Relaxed structures from a DFT study of the etch step *Zr + *OH + HF(g) + NH3(g) → *Zr-F + H2O(g) + NH3(g) (HF turning OH into H2O, with NH3 as the proton's relay) on hydroxylated monoclinic ZrO2(-111), with 4.5 bridging OH per nm²

They can include metastable forms and reference structures, such as a clean host or a free molecule. Learned potentials proposed many of the starting structures, and made any amorphous part.

A slab (FH16NO78Zr36), relaxed in r2SCAN+rVV10 with the first 45 atoms held:
132
Lattice="11.9703 0 0 -4.9808 11.1149 0 0 0 27.5" pbc="T T F"
H 0.136 2.003 6.001
H 6.455 5.707 6.001
H 0.808 9.414 6
H 7.439 2.711 6.131
H 1.79 6.416 6.131
H -3.862 10.115 6.135
O -0.314 2.757 6.399
O 6.005 6.461 6.4
O 0.357 10.167 6.4
O 7.946 3.331 6.665
O 2.297 7.037 6.664
O -3.355 10.739 6.665
O 10.665 0.424 7.316
O 5.014 4.129 7.315
O -0.636 7.834 7.316
O 4.149 0.677 7.63
O 8.146 0.699 7.563
Zr 9.684 2.355 7.648
O -1.501 4.382 7.631
O 2.496 4.404 7.561
Zr 4.033 6.059 7.648
O -3.155 8.109 7.562
O 4.819 8.087 7.63
Zr -1.617 9.764 7.647
Zr 3.741 2.632 8.046
Zr -1.91 6.337 8.046
Zr 4.411 10.042 8.046
Zr 6.226 0.108 8.101
Zr 0.575 3.813 8.1
Zr 6.894 7.518 8.101
O 1.751 2.014 8.175
O 8.07 5.719 8.178
O 2.42 9.424 8.178
Zr 0.501 0.4 8.405
Zr 6.821 4.106 8.405
Zr 1.17 7.811 8.405
O 5.89 2.14 8.743
O 0.24 5.845 8.743
O 6.559 9.55 8.743
O -0.659 2.231 9.026
O 5.661 5.936 9.027
O 0.01 9.641 9.027
O 8.57 3.07 9.241
O 2.919 6.775 9.241
O -2.731 10.48 9.241
O 3.79 2.993 9.996
O -1.849 6.726 9.988
O 4.467 10.432 9.975
O 6.674 0.202 10.312
O 1.036 3.892 10.326
O 7.353 7.594 10.307
O 0.245 0.321 10.54
O 6.561 4.019 10.546
O 0.908 7.72 10.545
Zr 5.556 2.03 10.846
Zr 6.234 9.437 10.836
Zr -0.091 5.74 10.854
O -1.401 4.173 11.019
O 4.921 7.869 11.023
O 4.244 0.46 11.056
Zr -0.283 2.337 11.171
Zr 6.04 6.04 11.169
Zr 0.397 9.743 11.164
Zr 8.62 3.565 11.259
Zr 2.973 7.251 11.253
Zr -2.685 10.952 11.283
O 9.739 1.739 11.411
O 4.086 5.416 11.403
O -1.55 9.142 11.444
Zr 8.423 0.168 11.565
Zr 2.771 3.856 11.598
Zr -2.878 7.574 11.578
O 2.471 9.279 11.842
O 1.769 1.85 11.914
O 8.107 5.586 11.883
O 7.302 2.005 12.11
O 1.651 5.693 12.117
O -4 9.404 12.072
O -1.109 6.607 12.448
O 5.205 10.327 12.401
O 4.544 2.882 12.457
O -0.238 2.82 13.213
O 6.085 6.473 13.19
O 0.488 10.215 13.187
O 8.991 3.672 13.4
O 3.35 7.353 13.384
O -2.327 11.063 13.531
O 8.094 0.047 13.662
O 2.444 3.74 13.697
O -3.191 7.471 13.688
Zr 1.474 1.771 14.048
Zr 7.839 5.488 14.028
Zr 2.234 9.164 13.991
O 0.931 7.592 14.237
O 0.253 0.15 14.32
Zr 7.795 2.093 14.314
O 6.59 3.879 14.299
Zr 2.095 5.782 14.336
Zr 5.242 10.664 14.341
Zr 4.599 3.279 14.388
Zr -1.061 7.013 14.391
Zr -3.579 9.441 14.388
O 6.393 8.844 14.641
O 5.839 1.487 14.846
O 9.816 1.523 14.775
Zr -1.347 3.573 14.809
O 0.162 5.231 14.835
O 4.183 5.208 14.802
Zr 4.965 7.254 14.773
Zr -0.559 10.973 14.783
O -1.478 9 14.917
O -2.329 5.495 15.117
O 3.978 9.188 15.133
O 3.285 1.762 15.205
O 0.37 2.592 15.741
O 1.204 9.939 15.722
O 6.732 6.323 15.757
O 8.683 3.158 16.034
O 2.986 6.855 16.01
H 7.261 6.955 16.259
H 1.735 10.532 16.262
H 8.233 3.909 16.436
H 2.535 7.614 16.398
O -3.57 9.596 16.433
H 2.937 2.146 16.529
H 0.871 2.81 16.539
H -4.389 9.866 16.856
H -2.049 10.357 17.061
N -1.114 10.802 17.077
F 2.651 2.44 17.443
H -0.478 10.152 17.523
H 3.801 0.531 17.638

A slab (FH16NO78Zr36), relaxed in r2SCAN+rVV10 with the first 45 atoms held:
132
Lattice="11.9703 0 0 -4.9808 11.1149 0 0 0 27.5" pbc="T T F"
H 0.136 2.003 6.001
H 6.455 5.707 6.001
H 0.808 9.414 6
H 7.439 2.711 6.131
H 1.79 6.416 6.131
H -3.862 10.115 6.135
O -0.314 2.757 6.399
O 6.005 6.461 6.4
O 0.357 10.167 6.4
O 7.946 3.331 6.665
O 2.297 7.037 6.664
O -3.355 10.739 6.665
O 10.665 0.424 7.316
O 5.014 4.129 7.315
O -0.636 7.834 7.316
O 4.149 0.677 7.63
O 8.146 0.699 7.563
Zr 9.684 2.355 7.648
O -1.501 4.382 7.631
O 2.496 4.404 7.561
Zr 4.033 6.059 7.648
O -3.155 8.109 7.562
O 4.819 8.087 7.63
Zr -1.617 9.764 7.647
Zr 3.741 2.632 8.046
Zr -1.91 6.337 8.046
Zr 4.411 10.042 8.046
Zr 6.226 0.108 8.101
Zr 0.575 3.813 8.1
Zr 6.894 7.518 8.101
O 1.751 2.014 8.175
O 8.07 5.719 8.178
O 2.42 9.424 8.178
Zr 0.501 0.4 8.405
Zr 6.821 4.106 8.405
Zr 1.17 7.811 8.405
O 5.89 2.14 8.743
O 0.24 5.845 8.743
O 6.559 9.55 8.743
O -0.659 2.231 9.026
O 5.661 5.936 9.027
O 0.01 9.641 9.027
O 8.57 3.07 9.241
O 2.919 6.775 9.241
O -2.731 10.48 9.241
O 3.787 2.984 9.999
O -1.847 6.72 9.984
O 4.46 10.424 9.979
O 6.674 0.202 10.314
O 1.037 3.887 10.33
O 7.348 7.593 10.305
O 0.246 0.322 10.538
O 6.56 4.015 10.545
O 0.912 7.72 10.544
Zr 5.557 2.029 10.846
Zr 6.227 9.441 10.841
Zr -0.087 5.737 10.853
O -1.397 4.173 11.03
O 4.921 7.874 11.041
O 4.246 0.459 11.067
Zr -0.286 2.334 11.17
Zr 6.04 6.035 11.168
Zr 0.4 9.742 11.16
Zr 8.619 3.567 11.262
Zr 2.972 7.25 11.256
Zr -2.685 10.947 11.284
O 9.732 1.747 11.398
O 4.079 5.415 11.394
O -1.548 9.139 11.439
Zr 8.426 0.173 11.575
Zr 2.772 3.853 11.603
Zr -2.878 7.571 11.564
O 1.765 1.839 11.925
O 8.107 5.586 11.88
O 2.468 9.281 11.855
O 7.299 2.005 12.119
O 1.65 5.691 12.119
O -4 9.404 12.065
O -1.098 6.613 12.439
O 5.226 10.384 12.403
O 4.55 2.888 12.46
O -0.249 2.778 13.221
O 6.067 6.425 13.184
O 0.477 10.208 13.19
O 8.979 3.673 13.405
O 3.339 7.353 13.388
O -2.352 11.038 13.536
O 8.087 0.042 13.673
O 2.435 3.732 13.7
O -3.179 7.461 13.657
Zr 7.822 5.496 14.037
Zr 2.229 9.164 14.005
Zr 1.461 1.756 14.058
Zr 7.793 2.094 14.324
O 6.59 3.877 14.346
Zr 2.092 5.779 14.335
O 0.926 7.595 14.253
Zr 4.596 3.274 14.393
Zr -1.063 7.007 14.381
Zr -3.624 9.391 14.39
Zr 5.237 10.656 14.359
O 0.275 0.119 14.492
O 6.347 8.825 14.471
O 9.811 1.527 14.769
Zr -1.357 3.573 14.813
O 0.153 5.231 14.815
O 4.176 5.201 14.801
Zr 4.962 7.245 14.776
Zr -0.575 10.961 14.763
O 5.829 1.478 14.85
O -1.484 9.002 14.963
O -2.33 5.501 15.116
O 3.275 1.752 15.195
O 3.972 9.192 15.153
O 0.374 2.622 15.746
O 6.752 6.412 15.734
O 1.171 9.943 15.741
O 8.701 3.16 16.044
O 2.985 6.847 16.011
H 7.263 7.152 16.128
H 1.71 10.555 16.253
H 8.257 3.915 16.448
H 2.543 7.606 16.408
O -3.773 8.855 16.376
H 2.967 2.183 16.512
H 0.876 2.874 16.532
H -2.921 8.6 16.741
N -1.19 10.863 17.096
H -2.177 10.63 17.191
F 2.729 2.515 17.426
H -0.659 10.1 17.502
H 3.936 0.589 17.649
